Relaxed structures from a DFT study of these cases:
- an O vacancy with added H near the interface of amorphous SiO2 on amorphous InGaZnO4 (model 2)
- an O vacancy near the interface of amorphous SiO2 on amorphous InGaZnO4 (model 2)

They can include metastable forms and reference structures, such as a clean host or a free molecule. Learned potentials proposed many of the starting structures, and made any amorphous part.

A periodic cell (Ga20HIn20O149Si35Zn20, charge +3), relaxed in r2SCAN:
245
Lattice="11 0 0 0 11 0 0 0 26.7144" pbc="T T T"
O 4.782 3.223 0.026
In 0.022 9.059 0.009
In 8.456 5.852 0.099
O 3.552 9.075 0.132
Zn 9.065 1.211 0.245
O 7.039 1.521 0.208
Zn 10.8 3.561 0.608
O 7.281 4.02 0.588
O 6.731 6.948 0.732
Zn 5.915 0.198 0.9
O 6.822 9.517 0.906
O 9.779 10.573 0.965
Ga 2.587 10.521 1.081
Zn 2.715 7.577 1.221
O 9.777 7.831 1.262
Zn 2.43 2.561 1.724
O 3.998 6.261 1.716
O 4.273 0.075 1.778
O 1.513 9.18 1.835
O 9.654 2.463 1.87
O 1.107 4.1 2.017
O 1.664 0.858 2.147
O 9.155 5.381 2.119
In 8.54 9.262 2.228
Zn 10.783 6.608 2.319
Zn 10.637 0.722 2.413
In 7.973 3.507 2.597
In 5.783 6.684 2.582
O 1.532 6.841 3.001
O 3.52 3.298 3.087
In 2.881 5.25 3.186
O 6.698 2.068 3.398
O 7.527 7.694 3.441
Ga 4.655 10.311 3.439
O 9.049 10.851 3.517
Ga 1.735 8.601 3.639
In 0.107 3.565 3.747
O 6.84 5.123 3.67
Ga 8.575 6.063 3.841
O 3.648 8.793 3.754
O 6.445 10.242 3.802
Zn 4.915 2.421 4.036
Zn 2.027 0.802 4.167
Ga 7.503 0.708 4.367
O 0.311 1.643 4.354
O 9.257 4.141 4.448
O 4.523 6.279 4.428
O 3.942 0.65 4.495
O 10.11 6.846 4.488
O 1.026 10.011 4.644
Zn 10.189 0.114 5.142
O 1.597 4.623 5.125
Zn 6.957 8.721 5.107
Ga 5.809 5.19 5.335
Ga 3.851 7.749 5.459
O 8.722 1.396 5.639
O 1.929 7.778 5.594
O 4.667 3.667 5.652
O 8.413 9.619 6.041
Ga 2.861 3.583 6.092
In 0.335 6.321 6.088
O 6.77 6.837 6.149
O 5.126 9.049 6.084
O 6.229 1.024 6.316
O 2.571 1.765 6.418
In 9.131 3.32 6.425
O 7.107 4.286 6.425
In 4.363 0.142 6.536
Ga 1.243 9.451 6.455
O 4.168 6.652 7.028
O 0.062 10.904 6.973
Zn 7.931 0.491 7.236
O 9.621 5.388 7.222
Zn 6.192 2.752 7.274
Ga 7.818 5.846 7.279
O 2.787 9.929 7.328
Ga 0.999 1.42 7.358
O 10.992 2.959 7.374
Ga 9.259 8.919 7.442
O 0.023 8.309 7.484
Zn 5.667 7.795 7.569
O 2.812 4.064 7.912
O 8.136 2.381 8.139
O 1.262 6.142 8.16
Ga 3.143 5.923 8.296
Zn 0.793 4.26 8.491
O 8.415 7.589 8.455
O 4.547 0.588 8.723
O 8.654 10.287 8.66
Zn 3.425 2.412 8.913
O 5.447 3.035 9.048
O 7.181 5.454 9.029
O 1.651 1.394 9.108
Ga 0.83 7.779 9.212
In 3.661 9.732 9.211
O 5.577 8.568 9.319
O 2.741 7.789 9.577
Ga 8.87 6.159 9.703
Zn 10.274 10.605 9.716
Ga 8.62 2.803 9.82
Ga 5.724 4.643 9.848
O 4.21 5.696 9.81
In 7.51 9.049 9.989
O 0.802 9.522 10.055
O 9.87 1.483 10.348
O 9.325 4.442 10.37
O 10.62 6.889 10.362
Ga 0.678 2.001 10.52
O 1.104 3.837 10.483
In 5.289 1.307 10.669
H 5.65 7.819 10.824
O 3.663 2.655 10.933
O 7.372 2.156 11.11
Ga 3.595 6.999 11.086
O 8.119 7.164 11.14
O 3.698 10.653 11.15
O 9.185 9.673 11.307
O 6.462 10.486 11.311
Zn 10.906 5.059 11.402
Ga 2.719 3.97 11.683
O 5.981 4.663 11.701
O 5.389 7.591 11.774
In 8.293 0.453 11.941
In 1.758 10.12 11.865
O 0.835 0.985 12.015
O 2.766 5.753 12.115
In 9.841 7.878 12.258
O 2.951 8.38 12.395
In 7.06 6.128 12.557
In 4.852 9.611 12.551
Zn 6.709 3.185 12.743
O 10.973 6.108 13.021
O 5.65 1.711 13.176
O 1.779 3.552 13.174
Zn 1.748 7.081 13.24
O 0.341 8.911 13.371
O 7.898 4.451 13.706
O 8.192 7.336 13.824
O 8.315 0.291 13.935
In 1.045 1.755 13.938
O 10.229 3.135 13.999
O 1.963 10.788 14.042
O 4.997 10.467 14.353
Si 5.125 1.059 14.57
In 0.739 4.729 14.573
Si 0.793 9.862 14.639
Si 8.973 3.801 14.753
O 3.683 1.789 14.929
O 10.671 10.983 15.064
O 1.781 6.484 15.227
Si 9.048 10.731 15.222
Si 8.032 7.838 15.351
O 3.717 8.18 15.491
O 6.408 8.218 15.484
O 8.953 9.127 15.475
O 8.127 2.875 15.726
O 1.47 3.027 15.667
O 9.797 4.916 15.765
O 6.037 1.36 15.9
O 1.21 8.969 15.914
Si 5.073 7.617 16.02
Si 3.02 2.722 16.069
Si 2.215 7.737 16.149
O 3.899 4.094 16.197
O 8.463 0.406 16.548
O 8.287 6.802 16.547
Si 7.464 1.673 16.583
O 5.115 6.304 16.834
Si 9.268 5.659 17.178
Si 4.626 4.824 17.433
O 2.932 1.948 17.462
O 2.587 7.57 17.687
O 5.977 4.159 17.891
O 7.441 2.127 18.128
O 8.5 4.591 18.067
O 10.424 6.32 18.081
O 0.619 0.823 18.366
Si 7.312 3.65 18.645
Si 1.909 1.8 18.7
O 3.627 4.984 18.652
O 1.343 3.23 19.196
Si 2.53 7.968 19.286
O 9.833 9.795 19.262
O 2.961 9.498 19.506
Si 10.787 0.094 19.576
Si 10.77 6.596 19.689
O 1.049 7.573 19.738
O 2.868 1.132 19.816
O 3.59 7.093 20.107
O 7.273 3.764 20.23
Si 3.76 5.495 20.204
O 9.851 1.175 20.354
O 0.059 5.168 20.401
O 9.608 7.454 20.421
Si 2.539 10.715 20.515
Si 1.192 4.008 20.617
Si 9.236 9.028 20.616
O 0.941 10.613 20.62
O 5.214 5.24 20.776
O 2.581 4.758 21.004
O 7.647 9.103 20.965
Si 6.427 4.426 21.453
O 0.925 2.886 21.748
Si 9.354 0.628 21.815
O 9.796 10.014 21.829
O 7.734 0.583 21.921
O 3.195 10.708 21.956
Si 7.195 10.058 22.238
O 5.787 3.23 22.311
O 7.316 5.446 22.292
O 5.604 9.926 22.313
O 10.03 1.536 22.958
Si 4.372 10.66 23.044
Si 0.453 2.291 23.178
O 8.77 7.436 23.34
O 9.635 5.04 23.402
Si 8.255 5.901 23.533
O 4.899 1.093 23.565
Si 5.298 2.642 23.71
O 7.818 9.763 23.713
O 1.388 1.254 24.033
O 3.946 3.392 24.25
O 0.48 3.512 24.218
O 0.966 6.032 24.296
O 3.796 9.862 24.311
Si 8.863 8.695 24.36
Si 10.792 4.929 24.499
O 6.472 2.893 24.811
O 10.315 9.187 24.794
O 3.269 7.307 24.85
O 7.583 5.664 24.953
Si 2.07 6.378 25.425
O 5.61 8.402 25.432
Si 4.013 8.662 25.354
Si 1.223 1.289 25.661
Si 3.475 3.548 25.78
O 8.185 8.22 25.789
O 2.728 4.962 25.994
O 10.262 4.94 26.057
O 10.815 1.873 26.218
O 2.412 2.357 26.295
O 1.536 10.821 26.266
Si 6.399 2.979 26.431
Si 6.757 8.294 26.534
O 1.32 7.182 26.618

A periodic cell (Ga20HIn20O149Si35Zn20, charge +3), relaxed in r2SCAN:
245
Lattice="11 0 0 0 11 0 0 0 26.7144" pbc="T T T"
O 4.809 3.204 0.024
In 0.055 9.076 -0.002
In 8.476 5.842 0.052
O 3.585 9.098 0.097
Zn 9.095 1.224 0.231
O 7.072 1.516 0.237
Zn 10.826 3.567 0.584
O 7.302 4.027 0.568
O 6.742 6.939 0.678
Zn 5.949 0.18 0.906
O 6.873 9.515 0.872
O 9.815 10.595 0.959
Ga 2.611 10.547 1.05
Zn 2.744 7.612 1.2
O 9.803 7.858 1.24
O 4.291 0.089 1.749
Zn 2.442 2.586 1.713
O 4.02 6.284 1.678
O 9.669 2.483 1.828
O 1.525 9.205 1.787
O 1.121 4.128 1.992
O 1.686 0.88 2.112
O 9.171 5.401 2.074
In 8.575 9.29 2.214
Zn 10.803 6.614 2.272
Zn 10.652 0.757 2.407
In 5.803 6.71 2.54
In 7.998 3.523 2.578
O 1.543 6.872 2.963
O 3.522 3.332 3.081
In 2.896 5.288 3.15
O 6.708 2.108 3.385
O 7.538 7.724 3.4
Ga 4.654 10.323 3.416
O 9.041 10.883 3.513
O 6.853 5.155 3.633
Ga 1.714 8.635 3.597
In 0.129 3.617 3.739
O 3.627 8.811 3.691
O 6.452 10.276 3.745
Ga 8.586 6.091 3.795
Zn 4.925 2.454 4.009
Zn 2.026 0.835 4.137
O 0.305 1.676 4.292
O 3.942 0.682 4.443
Ga 7.487 0.743 4.368
O 9.262 4.17 4.411
O 4.527 6.311 4.396
O 10.116 6.885 4.431
O 1.017 10.049 4.595
Zn 10.18 0.169 5.122
O 1.605 4.682 5.09
Zn 6.974 8.767 5.058
Ga 5.832 5.241 5.299
Ga 3.828 7.785 5.403
O 8.715 1.437 5.636
O 4.695 3.712 5.634
O 1.902 7.824 5.559
Ga 2.878 3.65 6.045
O 5.101 9.106 5.968
In 0.318 6.384 6.052
O 6.771 6.886 6.102
O 8.379 9.669 6.068
O 6.223 1.064 6.252
O 2.576 1.834 6.349
In 9.12 3.357 6.407
O 7.127 4.355 6.402
Ga 1.209 9.496 6.419
In 4.355 0.172 6.469
O 0.063 10.965 6.916
O 4.14 6.737 6.997
Zn 7.907 0.523 7.234
Zn 6.188 2.809 7.2
O 9.643 5.412 7.156
Ga 1.019 1.46 7.314
O 0.006 2.998 7.312
Ga 7.846 5.93 7.254
O 2.76 9.984 7.277
Zn 5.668 7.881 7.465
O 10.982 8.371 7.47
Ga 9.207 8.972 7.492
O 2.818 4.168 7.859
O 8.073 2.424 8.127
O 1.245 6.227 8.149
Ga 3.124 6.029 8.283
Zn 0.769 4.345 8.385
O 8.386 7.573 8.418
O 4.529 0.653 8.619
O 8.52 10.284 8.711
Zn 3.43 2.536 8.844
O 1.762 1.464 9.032
O 5.435 3.101 9.001
O 7.166 5.481 8.996
O 5.494 8.734 9.132
Ga 0.751 7.833 9.207
In 3.63 9.795 9.156
O 2.672 7.886 9.599
Ga 8.79 6.195 9.739
Ga 8.61 2.805 9.814
Ga 5.708 4.715 9.804
O 4.214 5.786 9.797
Zn 10.002 10.699 9.933
In 7.295 9.098 10.042
O 9.98 1.621 10.091
O 0.506 9.504 10.134
Ga 0.72 2.087 10.381
O 1.134 3.935 10.368
O 9.249 4.473 10.41
O 10.543 6.908 10.361
In 5.265 1.33 10.464
O 3.774 2.784 10.977
O 7.379 2.091 11.124
Ga 3.66 7.14 11.071
O 8.044 7.289 11.117
O 3.549 10.732 11.081
Zn 10.883 5.089 11.347
O 6.201 10.554 11.331
O 8.911 9.827 11.461
Ga 2.707 4.098 11.58
O 6.091 4.776 11.687
In 1.611 10.176 11.788
O 0.819 1.081 11.897
O 5.219 7.752 11.996
O 2.79 5.86 12.066
In 9.781 7.983 12.202
In 7.797 0.39 12.389
O 2.769 8.503 12.39
In 6.743 6.513 12.485
Zn 6.607 3.239 12.574
In 4.612 9.685 12.588
O 1.64 3.675 13.004
O 10.913 6.158 12.988
Zn 1.68 7.123 13.157
O 0.218 9.012 13.368
O 6.158 1.676 13.478
In 1.03 1.858 13.791
O 8.141 7.152 13.876
O 10.16 3.055 13.953
O 1.798 10.934 14.064
O 8.081 10.686 14.239
O 7.73 4.175 14.304
O 4.926 10.544 14.382
In 0.699 4.801 14.491
Si 5.266 1.071 14.714
Si 0.694 9.919 14.657
O 3.905 1.995 14.877
Si 9.09 3.482 15.044
H 7.024 4.163 14.971
O 1.763 6.506 15.144
O 10.505 10.85 15.264
Si 8.038 7.569 15.435
O 1.54 3.1 15.508
O 3.771 8.114 15.527
Si 8.967 10.356 15.509
O 6.455 8.093 15.605
O 9.066 8.742 15.751
O 1.289 9.002 15.842
O 9.922 4.654 15.929
O 8.481 2.379 15.995
Si 3.055 2.793 16.007
O 6.076 1.251 16.123
Si 5.092 7.564 16.144
Si 2.216 7.728 16.088
O 3.847 4.197 16.305
O 8.204 6.412 16.544
Si 7.514 1.365 16.843
O 8.313 10.967 16.855
O 5.085 6.343 17.096
O 2.88 1.912 17.326
Si 9.314 5.466 17.279
O 6.215 4.078 17.487
Si 4.767 4.759 17.498
O 2.469 7.485 17.639
O 10.398 6.292 18.117
O 8.654 4.355 18.206
O 0.61 0.811 18.334
O 7.418 1.979 18.329
Si 1.926 1.765 18.622
Si 7.299 3.565 18.615
O 4.075 4.652 18.913
O 1.408 3.208 19.149
Si 2.517 7.889 19.232
O 9.883 9.755 19.266
O 2.952 9.416 19.462
Si 10.812 0.074 19.563
O 2.923 1.06 19.678
Si 10.77 6.54 19.727
O 1.082 7.471 19.795
O 3.651 6.999 19.918
O 6.915 3.919 20.1
O 9.868 1.15 20.338
Si 3.817 5.453 20.319
O 0.008 5.077 20.381
Si 2.58 10.677 20.444
O 9.633 7.426 20.454
Si 1.188 3.962 20.58
Si 9.276 9.007 20.626
O 0.984 10.618 20.593
O 2.518 4.795 20.976
O 7.686 9.091 20.957
O 5.085 5.389 21.263
Si 6.379 4.472 21.531
O 0.965 2.82 21.696
Si 9.384 0.613 21.809
O 9.841 10.004 21.827
O 7.766 0.566 21.909
O 3.261 10.712 21.871
O 7.466 5.396 22.223
Si 7.227 10.042 22.229
O 5.893 3.174 22.334
O 5.638 9.9 22.294
O 10.057 1.536 22.94
Si 4.396 10.638 23.005
Si 0.494 2.271 23.15
O 8.829 7.435 23.308
O 9.735 5.052 23.36
Si 8.346 5.888 23.491
O 4.923 1.06 23.553
Si 5.347 2.6 23.72
O 7.855 9.75 23.7
O 1.42 1.232 24.004
O 3.999 3.373 24.239
O 0.554 3.509 24.168
O 3.784 9.825 24.242
O 1.044 6.026 24.276
Si 8.907 8.685 24.341
Si 10.87 4.925 24.473
O 6.511 2.841 24.826
O 10.349 9.193 24.781
O 7.643 5.628 24.891
O 3.34 7.285 24.854
Si 4.048 8.668 25.326
Si 2.128 6.371 25.422
O 5.653 8.451 25.395
Si 1.248 1.29 25.633
Si 3.513 3.533 25.767
O 8.22 8.184 25.755
O 2.773 4.948 25.986
O 10.309 4.939 26.019
O 10.84 1.884 26.176
O 1.558 10.823 26.236
O 2.44 2.35 26.267
Si 6.426 2.959 26.442
Si 6.793 8.296 26.5
O 1.361 7.18 26.597

A periodic cell (Ga20HIn20O149Si35Zn20, charge +3), relaxed in r2SCAN:
245
Lattice="11 0 0 0 11 0 0 0 26.7144" pbc="T T T"
O 4.774 3.231 0.037
In 0.025 9.066 0
In 8.483 5.892 0.12
O 3.539 9.096 0.078
Zn 9.069 1.219 0.245
O 7.044 1.548 0.211
Zn 10.802 3.564 0.602
O 7.269 4.054 0.599
O 6.726 6.973 0.714
Zn 5.918 0.223 0.886
O 6.812 9.537 0.892
O 9.781 10.576 0.967
Ga 2.586 10.532 1.058
Zn 2.727 7.597 1.194
O 9.76 7.82 1.23
Zn 2.422 2.559 1.737
O 3.997 6.275 1.697
O 4.274 0.071 1.751
O 1.513 9.183 1.804
O 9.65 2.468 1.854
O 1.104 4.101 2.016
O 1.666 0.854 2.136
O 9.165 5.383 2.122
In 8.528 9.271 2.212
Zn 10.777 6.623 2.314
Zn 10.629 0.727 2.426
In 7.973 3.511 2.589
In 5.785 6.687 2.566
O 1.526 6.854 2.986
O 3.514 3.308 3.095
In 2.873 5.261 3.156
O 6.699 2.073 3.386
O 7.531 7.698 3.422
Ga 4.657 10.301 3.411
O 9.028 10.849 3.519
Ga 1.73 8.615 3.611
In 0.097 3.567 3.747
O 6.841 5.13 3.664
O 3.64 8.786 3.712
Ga 8.57 6.064 3.839
O 6.447 10.242 3.781
Zn 4.918 2.424 4.019
Zn 2.014 0.806 4.165
O 0.277 1.628 4.31
Ga 7.483 0.716 4.375
O 9.245 4.143 4.446
O 4.529 6.282 4.414
O 3.942 0.648 4.451
O 10.107 6.859 4.463
O 1.022 10.012 4.623
Zn 10.158 0.093 5.145
O 1.601 4.64 5.089
Zn 6.99 8.737 5.088
Ga 5.824 5.21 5.335
Ga 3.842 7.752 5.427
O 4.691 3.67 5.644
O 1.921 7.79 5.58
O 8.704 1.388 5.656
Ga 2.871 3.593 6.037
In 0.345 6.333 6.041
O 5.114 9.061 6.016
O 6.814 6.857 6.138
O 8.438 9.601 6.067
O 6.216 1.034 6.28
O 2.557 1.776 6.327
In 9.102 3.313 6.426
O 7.11 4.327 6.447
Ga 1.224 9.457 6.444
In 4.351 0.14 6.483
O 0.059 10.913 6.939
O 4.182 6.661 7.005
Zn 6.168 2.772 7.249
O 9.659 5.373 7.203
Zn 7.896 0.489 7.255
Ga 1.005 1.421 7.307
O 0.007 2.963 7.282
Ga 7.86 5.885 7.304
O 2.775 9.938 7.306
Zn 5.69 7.822 7.495
O 0.017 8.347 7.534
Ga 9.231 8.927 7.522
O 2.819 4.086 7.852
O 8.054 2.404 8.147
O 1.305 6.183 8.091
Ga 3.163 5.922 8.271
Zn 0.724 4.333 8.362
O 8.421 7.55 8.508
O 4.55 0.608 8.648
O 8.523 10.254 8.702
Zn 3.406 2.473 8.869
O 1.746 1.369 9.026
O 5.397 3.068 9.048
O 7.181 5.453 9.045
Ga 0.82 7.726 9.197
O 5.515 8.614 9.195
In 3.698 9.728 9.165
O 2.687 7.87 9.65
Ga 8.575 2.774 9.844
O 4.184 5.723 9.826
Ga 8.82 6.127 9.805
Ga 5.712 4.678 9.851
Zn 10.004 10.72 9.91
O 9.986 1.621 10.042
In 7.323 9.034 10.064
O 1.101 3.918 10.285
O 10.637 6.738 10.315
Ga 0.726 2.075 10.354
O 0.381 9.329 10.359
In 5.231 1.315 10.53
O 9.209 4.412 10.518
O 3.627 2.7 11.005
O 7.344 2.064 11.13
Ga 3.714 7.053 11.144
O 3.625 10.672 11.096
O 8.174 7.25 11.237
O 6.213 10.484 11.318
O 8.892 9.89 11.404
Zn 10.838 4.924 11.52
Ga 2.611 4.075 11.564
O 6.03 4.701 11.683
In 10.061 8.188 11.83
In 1.726 10.2 11.813
O 0.786 1.05 11.868
O 2.713 5.822 12.1
O 5.334 7.541 12.153
In 7.759 0.388 12.388
O 2.843 8.442 12.389
In 6.964 6.272 12.593
In 4.721 9.533 12.58
Zn 6.716 3.253 12.688
O 1.262 3.746 12.832
O 10.749 6.209 13.101
Zn 1.647 7.123 13.196
O 0.32 8.956 13.373
O 6.159 1.613 13.457
In 0.876 1.865 13.765
O 7.816 4.498 13.825
H 9.382 6.689 13.845
O 1.853 10.967 13.991
O 10.066 3.026 14.089
O 8.48 7.135 14.076
O 8.144 10.597 14.179
O 4.971 10.451 14.352
In 0.625 4.81 14.555
Si 0.792 9.927 14.613
Si 5.271 0.985 14.686
O 3.898 1.878 14.826
Si 8.846 3.746 14.845
O 10.594 10.891 15.143
O 1.742 6.512 15.192
O 1.64 3.135 15.356
O 3.801 8.081 15.401
O 6.519 8.061 15.397
Si 9.045 10.486 15.469
Si 8.129 7.684 15.598
O 8.002 2.812 15.824
O 9.768 4.834 15.834
O 1.371 9.044 15.831
Si 3.118 2.76 15.931
Si 5.149 7.524 15.944
O 9.045 8.922 15.962
O 6.037 1.13 16.123
Si 2.279 7.749 16.082
O 4.029 4.091 16.189
O 8.536 0.371 16.697
Si 7.464 1.571 16.732
O 8.185 6.58 16.752
O 5.179 6.299 16.881
O 2.836 1.968 17.286
Si 9.294 5.514 17.306
Si 4.736 4.797 17.45
O 2.631 7.581 17.625
O 6.111 4.177 17.919
O 10.457 6.266 18.112
O 8.663 4.38 18.21
O 0.607 0.841 18.304
O 7.415 2.032 18.27
Si 1.91 1.81 18.598
O 3.707 4.912 18.646
Si 7.364 3.569 18.748
O 1.374 3.231 19.159
Si 2.58 7.962 19.231
O 9.876 9.793 19.243
Si 10.815 0.108 19.538
O 3.011 9.487 19.472
O 2.924 1.121 19.651
Si 10.827 6.586 19.709
O 1.104 7.564 19.697
O 3.637 7.07 20.035
Si 3.806 5.477 20.182
O 9.879 1.186 20.319
O 7.294 3.728 20.322
O 0.113 5.162 20.425
O 9.674 7.46 20.432
Si 2.596 10.744 20.433
Si 1.24 3.989 20.598
Si 9.287 9.036 20.606
O 0.997 10.653 20.559
O 5.252 5.253 20.78
O 7.696 9.105 20.947
O 2.628 4.741 20.98
Si 6.425 4.425 21.505
O 0.984 2.859 21.721
Si 9.385 0.642 21.783
O 9.849 10.035 21.804
O 7.766 0.591 21.875
O 3.261 10.807 21.87
Si 7.224 10.07 22.204
O 5.747 3.233 22.333
O 7.298 5.452 22.343
O 5.632 9.942 22.269
O 10.053 1.555 22.924
Si 4.395 10.67 23.001
Si 0.482 2.294 23.157
O 8.775 7.45 23.34
O 9.635 5.049 23.404
O 4.931 1.072 23.598
Si 8.264 5.918 23.558
Si 5.288 2.633 23.736
O 7.845 9.79 23.68
O 1.401 1.258 24.026
O 0.496 3.524 24.183
O 3.774 9.821 24.213
O 3.924 3.365 24.264
O 0.971 6.038 24.284
Si 8.871 8.717 24.35
Si 10.8 4.932 24.491
O 6.464 2.923 24.823
O 3.283 7.29 24.836
O 10.325 9.2 24.782
O 7.606 5.693 24.984
Si 4.008 8.666 25.308
Si 2.073 6.379 25.415
O 5.61 8.433 25.403
Si 1.216 1.296 25.652
Si 3.464 3.546 25.794
O 8.179 8.266 25.776
O 10.275 4.941 26.049
O 2.72 4.962 25.994
O 10.805 1.884 26.193
O 2.4 2.358 26.304
O 1.525 10.827 26.251
Si 6.397 3.007 26.443
Si 6.749 8.318 26.515
O 1.325 7.19 26.602

A periodic cell (Ga20HIn20O149Si35Zn20, charge +3), relaxed in r2SCAN:
245
Lattice="11 0 0 0 11 0 0 0 26.7144" pbc="T T T"
O 4.764 3.226 0.022
In 0.002 9.05 0.013
In 8.445 5.85 0.109
O 3.534 9.075 0.136
Zn 9.043 1.201 0.236
O 7.013 1.516 0.206
Zn 10.779 3.551 0.613
O 7.267 4.013 0.593
O 6.723 6.949 0.73
Zn 5.89 0.198 0.916
O 6.792 9.515 0.909
O 9.749 10.56 0.959
Ga 2.563 10.516 1.083
Zn 2.703 7.572 1.225
O 9.754 7.814 1.26
Zn 2.414 2.549 1.715
O 3.986 6.249 1.705
O 4.242 0.077 1.791
O 1.48 9.178 1.833
O 9.64 2.44 1.869
O 1.092 4.087 2.02
O 9.147 5.361 2.119
O 1.626 0.853 2.151
In 8.513 9.252 2.226
Zn 10.77 6.593 2.314
Zn 10.605 0.702 2.411
In 7.964 3.486 2.601
In 5.774 6.663 2.573
O 1.521 6.828 2.989
O 3.512 3.284 3.071
In 2.874 5.236 3.178
O 6.683 2.055 3.411
O 7.515 7.677 3.439
Ga 4.632 10.294 3.448
O 9.036 10.834 3.524
Ga 1.699 8.588 3.637
O 6.837 5.107 3.669
O 3.612 8.777 3.73
In 0.115 3.547 3.759
Ga 8.568 6.045 3.838
O 6.431 10.229 3.776
Zn 4.891 2.402 4.03
Zn 2.006 0.775 4.153
Ga 7.478 0.69 4.383
O 0.318 1.641 4.414
O 9.255 4.11 4.444
O 4.518 6.26 4.412
O 3.912 0.632 4.508
O 10.105 6.823 4.478
O 0.996 9.996 4.652
Zn 10.18 0.091 5.15
O 1.606 4.607 5.14
Zn 6.944 8.709 5.09
Ga 5.81 5.18 5.335
Ga 3.822 7.729 5.431
O 1.899 7.764 5.583
O 8.712 1.36 5.65
O 4.673 3.653 5.651
O 5.103 9.035 6.021
Ga 2.876 3.598 6.133
In 0.329 6.299 6.084
O 8.402 9.571 6.055
O 6.763 6.806 6.157
O 6.229 0.96 6.292
In 9.144 3.283 6.421
O 7.118 4.263 6.416
In 4.345 0.111 6.547
O 2.611 1.779 6.498
Ga 1.211 9.427 6.469
O 4.142 6.639 6.993
O 0.052 10.891 6.993
Zn 7.93 0.423 7.247
Zn 6.208 2.701 7.205
O 9.639 5.35 7.191
Ga 7.84 5.824 7.275
O 2.769 9.887 7.331
Ga 1.005 1.397 7.368
O 10.994 2.933 7.41
Zn 5.64 7.801 7.519
O 10.993 8.286 7.504
Ga 9.205 8.847 7.474
O 2.839 4.093 7.954
O 8.144 2.322 8.124
O 1.257 6.131 8.154
Ga 3.148 5.981 8.329
Zn 0.823 4.247 8.489
O 8.386 7.487 8.465
O 4.518 0.559 8.73
O 8.581 10.191 8.694
Zn 3.426 2.369 8.882
O 5.457 2.966 8.98
O 7.28 5.3 9.031
O 1.652 1.359 9.124
Ga 0.844 7.737 9.225
O 5.517 8.603 9.225
In 3.639 9.695 9.222
O 2.768 7.699 9.594
Ga 5.746 4.582 9.694
Ga 8.903 6.091 9.728
Zn 10.235 10.493 9.688
Ga 8.624 2.763 9.794
O 4.362 5.748 9.75
In 7.386 8.914 10.058
O 0.814 9.481 10.053
O 9.847 1.402 10.341
O 9.372 4.367 10.379
O 10.636 6.832 10.368
Ga 0.648 1.945 10.511
O 1.11 3.791 10.49
In 5.276 1.248 10.679
O 3.732 2.68 10.909
O 7.369 2.17 11.106
Ga 3.849 7.024 11.095
O 8.142 7.066 11.162
O 3.719 10.601 11.18
O 9.147 9.583 11.287
O 6.466 10.483 11.325
Zn 10.898 4.987 11.438
Ga 2.676 3.899 11.673
O 5.925 4.652 11.7
In 8.329 0.411 11.865
In 1.767 10.083 11.873
O 0.85 0.973 12.027
H 4.995 4.79 11.976
O 3.136 5.628 12.136
O 5.429 7.539 12.137
In 9.899 7.836 12.249
O 2.938 8.319 12.339
In 4.892 9.535 12.588
In 7.001 6.278 12.655
Zn 6.853 3.131 12.775
O 0.121 6.09 12.999
O 5.624 1.801 13.191
O 1.742 3.557 13.177
Zn 1.944 6.908 13.178
O 0.307 8.977 13.326
O 7.903 4.546 13.624
O 8.398 0.483 13.869
O 8.354 7.35 13.868
In 1.067 1.737 13.951
O 10.2 3.208 14.047
O 2.003 10.762 14.041
O 5.04 10.507 14.337
Si 5.127 1.092 14.566
In 0.736 4.731 14.622
Si 0.797 9.863 14.609
Si 8.941 3.919 14.746
O 3.669 1.785 14.941
O 10.72 0.037 15.041
O 1.857 6.456 15.219
Si 9.081 10.879 15.168
Si 8.074 7.935 15.344
O 6.418 8.203 15.378
O 3.713 8.235 15.468
O 8.879 9.295 15.451
O 1.469 3.021 15.679
O 7.992 3.061 15.689
O 9.756 5.029 15.759
O 6.042 1.392 15.9
Si 5.076 7.634 15.935
O 1.165 8.932 15.874
Si 3.022 2.725 16.084
Si 2.222 7.747 16.124
O 3.901 4.097 16.191
O 8.552 0.615 16.483
Si 7.458 1.794 16.555
O 8.327 6.964 16.597
O 5.104 6.323 16.755
Si 9.26 5.766 17.192
Si 4.611 4.867 17.412
O 2.942 1.967 17.485
O 2.583 7.609 17.668
O 5.955 4.224 17.915
O 7.455 2.22 18.107
O 8.466 4.707 18.07
O 10.454 6.36 18.087
O 0.623 0.849 18.37
Si 7.306 3.732 18.649
O 3.604 5.047 18.622
Si 1.909 1.826 18.716
O 1.34 3.259 19.198
Si 2.539 8.006 19.268
O 9.828 9.821 19.257
O 2.961 9.537 19.487
Si 10.785 0.117 19.574
Si 10.787 6.63 19.698
O 1.067 7.605 19.746
O 2.859 1.165 19.843
O 3.604 7.136 20.091
O 7.282 3.809 20.236
Si 3.758 5.535 20.183
O 9.847 1.199 20.35
O 0.062 5.199 20.408
O 9.618 7.482 20.424
Si 2.534 10.735 20.518
Si 1.195 4.039 20.62
Si 9.235 9.054 20.613
O 0.935 10.629 20.618
O 5.209 5.261 20.752
O 2.585 4.795 20.989
O 7.646 9.122 20.961
Si 6.416 4.457 21.454
Si 9.346 0.653 21.809
O 0.931 2.918 21.752
O 9.792 10.041 21.826
O 7.727 0.602 21.916
O 3.187 10.701 21.96
Si 7.191 10.075 22.234
O 5.774 3.259 22.307
O 7.289 5.479 22.305
O 5.6 9.936 22.311
O 10.024 1.563 22.949
Si 4.368 10.669 23.044
Si 0.449 2.309 23.176
O 8.762 7.449 23.347
O 9.612 5.044 23.41
O 4.893 1.109 23.545
Si 8.24 5.917 23.543
Si 5.287 2.657 23.703
O 7.815 9.781 23.708
O 1.377 1.264 24.028
O 3.93 3.397 24.247
O 0.471 3.524 24.222
O 0.94 6.045 24.298
O 3.798 9.881 24.32
Si 8.852 8.711 24.363
Si 10.773 4.935 24.504
O 6.458 2.902 24.81
O 3.242 7.323 24.842
O 10.305 9.199 24.796
O 7.57 5.682 24.964
Si 2.051 6.386 25.421
O 5.589 8.39 25.433
Si 3.996 8.669 25.356
Si 1.206 1.292 25.656
Si 3.458 3.554 25.776
O 8.168 8.244 25.79
O 2.713 4.97 25.984
O 10.248 4.937 26.064
O 10.795 1.87 26.211
O 2.393 2.363 26.294
O 1.523 10.825 26.265
Si 6.382 2.978 26.431
Si 6.74 8.295 26.533
O 1.305 7.182 26.621
